Relaxed surfaces of Sc3AlN2 (P63/mmc)

Miller indices refer to the conventional cell with roughly a = 3.2 Å, c = 19.7 Å. A slab's termination, or an adsorbate's site, needn't be the most stable one. Unless it was free, the lattice is the bulk crystal's, which may come from another functional.

A (10-12) slab (8 Al, 16 N and 24 Sc atoms), relaxed in r2SCAN+rVV10 with the first 18 atoms held:
48
Lattice="3.1893 0 0 0 20.4379 0 0 0 27.7762" pbc="T T F"
N 0 19.73 12.032
Sc 1.595 10.638 12.349
Sc 0 7.979 12.558
Sc 1.595 18.198 12.558
Sc 1.595 5.321 12.768
N 0 16.666 13.085
Sc 1.595 15.291 13.655
N 1.595 9.014 13.805
Al 1.595 2.497 13.888
Al 0 12.716 13.888
N 0 6.199 13.971
Sc 0 20.359 14.121
N 1.595 18.984 14.692
Sc 0 9.892 15.008
Sc 1.595 7.233 15.218
Sc 0 17.452 15.218
Sc 0 4.574 15.428
N 1.595 15.92 15.744
Sc 1.595 6.8 7.628
N 0 7.632 8.629
Sc 0 1.37 8.836
Al 1.595 3.889 8.801
N 1.595 0.054 9.394
Sc 1.595 8.698 10.015
Sc 0 18.96 9.996
Sc 0 6.011 10.159
N 1.595 17.46 10.459
Sc 0 16.092 10.967
Al 0 3.241 11.228
N 0 9.648 11.164
N 1.595 6.958 11.307
Sc 1.595 0.7 11.47
Al 1.595 13.468 11.513
Al 0 1.745 16.263
Sc 0 14.512 16.306
N 0 8.255 16.469
Al 1.595 11.972 16.548
N 1.595 5.565 16.612
Sc 1.595 19.558 16.809
N 0 18.19 17.317
Sc 1.595 9.202 17.618
Sc 0 6.514 17.761
Sc 1.595 16.69 17.781
N 0 15.158 18.382
Sc 1.595 13.842 18.94
Al 0 11.324 18.975
N 1.595 7.58 19.147
Sc 0 8.412 20.148

A (10-17) slab (12 Al, 24 N and 36 Sc atoms), relaxed in r2SCAN+rVV10 with the first 26 atoms held:
72
Lattice="3.1893 0 0 1.5946 27.5861 0 0 0 26.3415" pbc="T T F"
N 3.189 5.388 11.011
Sc 3.189 3.146 11.39
N 3.189 0.905 11.77
Sc 1.595 12.896 11.935
Al 1.595 23.352 11.883
N 3.189 14.376 12.098
Sc 1.595 26.366 12.263
Sc 1.595 15.972 12.375
Sc 1.595 5.577 12.488
N 3.189 17.567 12.653
Sc 1.595 19.047 12.816
Al 1.595 8.591 12.868
N 1.595 3.452 12.981
Sc 1.595 1.211 13.36
N 3.189 26.556 13.74
Sc 3.189 10.96 13.905
Al 3.189 21.416 13.853
N 1.595 12.44 14.068
Sc 3.189 24.43 14.233
Sc 3.189 14.036 14.345
Sc 3.189 3.641 14.458
N 1.595 15.632 14.623
Al 3.189 6.655 14.838
Sc 3.189 17.112 14.786
N 3.189 1.516 14.951
Sc 1.595 26.861 15.331
Sc 3.189 6.728 7.511
N 3.189 4.764 7.999
Sc 1.595 16.907 8.021
N 3.189 18.292 8.205
Sc 3.189 2.776 8.315
Sc 1.595 9.365 8.423
Sc 1.595 19.857 8.541
Al 1.595 26.503 8.632
N 3.189 21.472 8.707
Sc 1.595 22.875 8.86
N 1.595 7.257 8.956
Al 1.595 12.277 9.108
Sc 1.595 5.061 9.457
N 1.595 2.81 9.724
Sc 3.189 14.82 9.949
N 1.595 16.315 10.081
Al 3.189 24.97 10.206
Sc 1.595 0.705 10.305
Sc 3.189 17.92 10.433
Sc 3.189 7.535 10.479
N 1.595 19.519 10.669
Al 3.189 10.505 10.791
Sc 3.189 21.036 10.874
N 1.595 24.615 15.628
Sc 1.595 8.964 15.847
Al 1.595 19.462 15.873
N 3.189 10.483 16.045
Sc 1.595 22.513 16.179
Sc 1.595 12.084 16.286
Sc 1.595 1.75 16.389
Al 1.595 5.075 16.471
N 3.189 13.692 16.639
Sc 1.595 15.19 16.773
N 3.189 27.294 16.943
N 3.189 22.544 17.465
Al 3.189 17.753 17.605
Sc 3.189 24.787 17.581
Sc 3.189 7.128 17.863
N 1.595 8.533 18.014
Al 3.189 3.586 18.06
Sc 3.189 20.703 18.141
Sc 3.189 10.146 18.176
Sc 1.595 27.318 18.359
N 1.595 11.711 18.511
N 1.595 25.463 18.638
Sc 3.189 13.097 18.697

A (10-15) slab (10 Al, 20 N and 30 Sc atoms), relaxed in r2SCAN+rVV10 with the first 22 atoms held:
60
Lattice="3.1893 0 0 1.5946 24.0397 0 0 0 25.6386" pbc="T T F"
N 3.189 16.073 10.829
Sc 1.595 17.693 10.841
Sc 1.595 20.8 10.772
Sc 1.595 14.587 10.91
N 3.189 19.313 10.853
N 3.189 7.029 11.23
Sc 1.595 2.302 11.287
Al 3.189 23.306 11.406
Sc 3.189 4.88 11.972
Al 1.595 10.493 12.537
N 3.189 2.731 12.713
Sc 1.595 7.458 12.656
Sc 3.189 19.213 13.033
N 1.595 14.487 13.09
Sc 3.189 16.106 13.102
N 1.595 17.726 13.114
Sc 3.189 13 13.171
Sc 3.189 0.716 13.548
N 1.595 5.442 13.491
Al 1.595 21.72 13.667
Sc 1.595 3.293 14.232
Al 3.189 8.906 14.797
Sc 3.189 7.762 7.556
Sc 1.595 10.521 8.018
Al 1.595 13.506 8.235
N 3.189 5.918 8.362
Sc 3.189 22.305 8.514
Sc 3.189 16.214 8.646
N 1.595 17.673 8.613
N 1.595 20.875 8.599
Sc 3.189 19.241 8.662
N 1.595 8.536 8.893
Sc 3.189 3.979 9.016
Al 3.189 0.667 9.333
Sc 1.595 6.44 9.744
Al 3.189 12.049 10.154
Sc 3.189 9.054 10.349
N 1.595 4.296 10.41
N 1.595 1.115 14.888
Sc 3.189 5.885 14.905
Sc 1.595 14.533 15.335
Sc 1.595 17.621 15.292
Sc 1.595 11.385 15.407
N 3.189 12.902 15.36
N 3.189 16.131 15.392
N 3.189 3.931 15.728
Sc 3.189 23.188 15.783
Al 3.189 20.112 15.988
Sc 3.189 1.631 16.789
Al 1.595 7.571 16.825
N 1.595 23.41 17.047
Sc 1.595 4.245 17.141
Sc 3.189 12.973 17.521
N 1.595 11.345 17.59
N 1.595 14.543 17.582
Sc 3.189 15.994 17.559
N 1.595 2.448 17.727
Sc 3.189 9.921 17.692
Al 1.595 18.722 17.959
Sc 1.595 21.717 18.013

A (10-16) slab (10 Al, 20 N and 30 Sc atoms), relaxed in r2SCAN+rVV10 with the first 24 atoms held:
60
Lattice="3.1893 0 0 0 25.7259 0 0 0 25.1171" pbc="T T F"
Sc 1.595 2.916 10.675
Al 1.595 5.95 10.823
Al 0 18.813 10.823
Sc 0 21.848 10.971
N 1.595 0.835 11.329
Sc 0 8.392 11.675
N 1.595 9.88 11.725
Sc 0 11.492 11.879
Sc 1.595 24.355 11.879
N 1.595 13.105 12.033
Sc 0 14.593 12.083
N 1.595 22.15 12.429
Sc 0 1.137 12.787
Al 0 4.171 12.935
Al 1.595 17.034 12.935
Sc 1.595 20.069 13.084
N 0 24.782 13.442
Sc 1.595 6.613 13.788
N 0 8.101 13.837
Sc 1.595 9.713 13.992
Sc 0 22.576 13.992
N 0 11.326 14.146
Sc 1.595 12.814 14.196
N 0 20.371 14.542
Sc 0 12.069 7.471
N 1.595 13.474 7.55
Sc 1.595 1.913 7.767
Sc 0 15.052 7.767
N 1.595 16.667 7.839
Sc 0 18.094 7.874
N 1.595 25.722 8.379
Sc 0 4.621 8.515
Al 0 7.552 8.916
Al 1.595 20.409 8.885
Sc 1.595 23.727 8.858
N 0 2.552 9.164
Sc 1.595 10.146 9.546
N 0 11.651 9.569
Sc 0 0.382 9.806
Sc 1.595 13.267 9.799
N 0 14.885 9.912
Sc 1.595 16.403 10.011
N 0 23.916 10.268
Al 1.595 2.748 14.704
Sc 1.595 25.121 14.866
Al 0 15.236 15.109
Sc 0 18.314 15.194
N 1.595 23.136 15.567
Sc 0 4.917 15.921
N 1.595 6.335 15.965
Sc 0 7.975 16.027
N 1.595 9.537 16.212
Sc 0 10.991 16.304
Al 0 1.361 16.39
Sc 1.595 20.691 16.409
N 1.595 18.428 16.477
Al 1.595 13.67 16.948
Sc 0 23.274 16.984
Sc 1.595 16.647 17.279
N 0 21.454 17.42

A (10-18) slab (12 Al, 24 N and 36 Sc atoms), relaxed in r2SCAN+rVV10 with the first 26 atoms held:
72
Lattice="3.1893 0 0 0 29.5875 0 0 0 25.3736" pbc="T T F"
Sc 1.595 14.063 10.576
Sc 0 5.921 11.124
Sc 0 28.17 11.188
N 1.595 7.387 11.385
N 0 26.016 11.539
Al 0 1.564 11.768
Sc 0 8.961 11.768
Al 0 16.358 11.768
Sc 0 23.755 11.768
N 0 21.493 11.998
N 1.595 10.535 12.151
Sc 0 19.34 12.348
Sc 0 12.001 12.413
Sc 1.595 3.859 12.961
Sc 1.595 26.107 13.025
N 0 5.324 13.222
N 1.595 23.954 13.376
Sc 1.595 6.898 13.605
Al 1.595 14.295 13.605
Sc 1.595 21.692 13.605
Al 1.595 29.089 13.605
N 1.595 19.431 13.834
N 0 8.472 13.988
Sc 1.595 9.938 14.25
Sc 1.595 17.277 14.185
Sc 0 1.796 14.797
Sc 0 2.438 7.459
Sc 0 10.154 7.475
N 1.595 11.528 7.748
N 0 0.477 7.99
Sc 0 13.061 8.18
Sc 0 27.817 8.216
Al 0 5.398 8.261
N 1.595 14.669 8.459
N 0 25.676 8.465
Sc 0 23.67 8.643
Sc 0 16.057 8.711
Al 0 19.705 8.753
Sc 1.595 0.623 9.314
Sc 1.595 7.947 9.263
N 0 9.43 9.495
N 1.595 28.041 9.623
Al 1.595 3.593 9.857
Sc 1.595 25.833 9.925
Sc 1.595 11.008 9.951
N 1.595 23.566 10.062
Al 1.595 18.06 10.201
N 0 12.585 10.288
Sc 1.595 21.418 10.502
Sc 0 24.029 14.871
N 1.595 3.274 15.086
Al 0 27.387 15.173
N 0 21.881 15.312
Sc 0 4.851 15.423
Sc 0 19.614 15.448
Al 0 12.266 15.516
N 0 17.406 15.75
N 1.595 6.429 15.879
Sc 0 7.912 16.111
Sc 0 15.237 16.06
Al 1.595 25.742 16.621
Sc 1.595 21.777 16.73
Sc 1.595 29.39 16.663
N 0 1.191 16.914
N 1.595 19.771 16.908
Al 1.595 10.462 17.113
Sc 1.595 2.799 17.194
Sc 1.595 17.63 17.158
N 1.595 15.382 17.383
N 0 4.331 17.625
Sc 1.595 5.706 17.898
Sc 1.595 13.421 17.915

A (10-16) slab (10 Al, 20 N and 30 Sc atoms), relaxed in r2SCAN+rVV10 with the first 24 atoms held:
60
Lattice="3.1893 0 0 0 25.7259 0 0 0 25.1046" pbc="T T F"
N 0 1.761 10.662
Sc 1.595 6.474 11.021
Al 1.595 9.509 11.169
Al 0 22.372 11.169
Sc 0 25.406 11.317
N 1.595 4.393 11.675
Sc 0 11.95 12.021
N 1.595 13.438 12.071
Sc 1.595 2.188 12.225
Sc 0 15.051 12.225
N 1.595 16.663 12.379
Sc 0 18.151 12.429
N 1.595 25.708 12.775
Sc 0 4.695 13.133
Al 0 7.73 13.281
Al 1.595 20.593 13.281
Sc 1.595 23.627 13.429
N 0 2.614 13.788
Sc 1.595 10.171 14.134
N 0 11.659 14.183
Sc 0 0.409 14.338
Sc 1.595 13.272 14.338
N 0 14.884 14.492
Sc 1.595 16.372 14.542
N 1.595 7.463 7.535
Sc 0 15.629 7.82
N 1.595 17.033 7.897
Sc 1.595 5.591 8.141
Sc 0 18.61 8.114
N 1.595 20.227 8.185
Sc 0 21.653 8.216
Sc 0 8.177 8.47
N 1.595 3.481 8.748
Sc 1.595 1.546 9.213
Al 1.595 23.955 9.24
Al 0 11.138 9.273
N 0 6.072 9.546
Sc 1.595 13.705 9.892
N 0 15.214 9.918
Sc 0 3.922 10.11
Sc 1.595 16.827 10.146
N 0 18.445 10.26
Sc 1.595 19.963 10.356
N 0 23.944 14.948
Sc 1.595 2.943 15.204
Al 1.595 6.201 15.169
Al 0 18.807 15.471
Sc 0 21.813 15.519
N 1.595 0.866 15.958
Sc 0 8.467 16.253
N 1.595 9.885 16.297
Sc 0 11.536 16.371
Sc 1.595 24.218 16.468
N 1.595 13.095 16.561
Sc 0 14.553 16.651
N 1.595 22.101 16.812
Al 0 4.677 16.866
Sc 0 1.24 17.284
Al 1.595 17.259 17.304
Sc 1.595 20.272 17.647

A (10-15) slab (10 Al, 20 N and 30 Sc atoms), relaxed in r2SCAN+rVV10 with the first 23 atoms held:
60
Lattice="3.1893 0 0 1.5946 24.0397 0 0 0 26.0848" pbc="T T F"
Sc 1.595 3.293 11.287
Al 3.189 8.906 11.852
N 1.595 1.145 12.029
Sc 3.189 5.871 11.972
Sc 1.595 17.626 12.348
N 3.189 12.9 12.406
Sc 1.595 14.52 12.418
N 3.189 16.14 12.43
Sc 1.595 11.413 12.487
N 3.189 3.855 12.806
Sc 3.189 23.169 12.864
Al 3.189 20.133 12.983
Sc 3.189 1.707 13.548
Al 1.595 7.32 14.113
Sc 1.595 4.284 14.232
N 1.595 23.598 14.29
Sc 3.189 16.04 14.609
Sc 3.189 9.827 14.748
N 1.595 11.313 14.666
Sc 3.189 12.933 14.678
N 1.595 14.553 14.69
N 1.595 2.269 15.067
Sc 1.595 21.582 15.125
Sc 3.189 8.919 7.549
N 1.595 4.142 7.791
Sc 1.595 20.71 7.832
N 3.189 16.082 7.926
N 3.189 19.286 7.925
Sc 1.595 14.681 7.976
Sc 1.595 17.678 8.004
Sc 1.595 2.34 8.379
N 3.189 7.229 8.467
Sc 3.189 4.95 8.724
Al 3.189 23.06 8.696
Sc 1.595 7.431 9.746
Al 1.595 10.419 9.727
N 3.189 2.659 9.786
N 1.595 14.469 10.1
Sc 3.189 19.234 10.114
Sc 3.189 12.971 10.223
Sc 3.189 16.097 10.188
N 1.595 17.716 10.159
Sc 3.189 0.701 10.613
N 1.595 5.477 10.638
Al 1.595 21.696 10.717
Al 1.595 18.577 15.342
Sc 1.595 0.148 15.77
Al 3.189 6.136 15.894
Sc 3.189 2.592 16.576
N 3.189 22.069 16.6
Sc 1.595 11.38 16.859
N 3.189 12.958 16.905
Sc 1.595 14.407 16.873
Sc 1.595 8.34 17.029
N 3.189 9.753 16.957
N 3.189 0.617 17.143
Al 3.189 17.122 17.277
Sc 3.189 20.092 17.465
Al 1.595 4.957 17.638
Sc 1.595 22.838 17.945

A (10-17) slab (12 Al, 24 N and 36 Sc atoms), relaxed in r2SCAN+rVV10 with the first 27 atoms held:
72
Lattice="3.1893 0 0 1.5946 27.5861 0 0 0 26.6076" pbc="T T F"
N 3.189 4.777 11.277
Sc 1.595 16.767 11.442
Al 1.595 27.224 11.39
N 3.189 18.247 11.605
Sc 3.189 2.652 11.77
Sc 1.595 19.843 11.883
Sc 1.595 9.449 11.995
N 3.189 21.439 12.16
Sc 1.595 22.919 12.324
Al 1.595 12.463 12.375
N 1.595 7.323 12.489
Sc 1.595 5.082 12.868
N 1.595 2.841 13.247
Sc 3.189 14.831 13.412
Al 3.189 25.288 13.36
N 1.595 16.311 13.576
Sc 1.595 0.716 13.74
Sc 3.189 17.907 13.853
Sc 3.189 7.513 13.965
N 1.595 19.503 14.13
Al 3.189 10.527 14.345
Sc 3.189 20.983 14.294
N 3.189 5.388 14.459
Sc 3.189 3.146 14.838
N 3.189 0.905 15.217
Al 1.595 23.352 15.331
Sc 1.595 12.896 15.382
Sc 1.595 20.782 7.529
N 3.189 22.17 7.718
Sc 3.189 6.456 7.891
Al 3.189 2.882 8.096
Sc 1.595 13.126 8.055
Sc 1.595 23.731 8.057
N 3.189 25.349 8.229
Sc 1.595 26.753 8.378
Al 1.595 16.098 8.613
N 1.595 11.237 8.746
Sc 1.595 9.106 8.918
N 1.595 6.681 9.241
Sc 3.189 18.684 9.452
N 1.595 20.182 9.588
Al 1.595 1.295 9.678
Sc 1.595 4.558 9.85
Sc 3.189 21.789 9.942
Sc 3.189 11.422 10.06
N 1.595 23.393 10.185
Al 3.189 14.407 10.341
Sc 3.189 24.907 10.389
N 3.189 9.255 10.467
Sc 3.189 7.04 10.886
N 3.189 14.386 15.574
Sc 1.595 15.98 15.802
Sc 1.595 26.346 15.76
Sc 1.595 5.598 15.917
Al 1.595 8.925 16.024
N 3.189 17.577 16.146
Sc 1.595 19.071 16.278
N 1.595 3.503 16.497
Sc 1.595 1.263 16.819
Al 3.189 21.605 17.092
N 3.189 26.669 17.249
Sc 3.189 11.026 17.371
N 1.595 12.429 17.533
Al 3.189 7.384 17.592
Sc 3.189 14.051 17.71
Sc 3.189 3.556 17.921
N 1.595 15.611 18.036
N 3.189 1.606 18.22
Sc 3.189 17 18.211
Sc 3.189 24.476 18.166
Sc 1.595 27.04 18.68
N 1.595 25.13 19.146
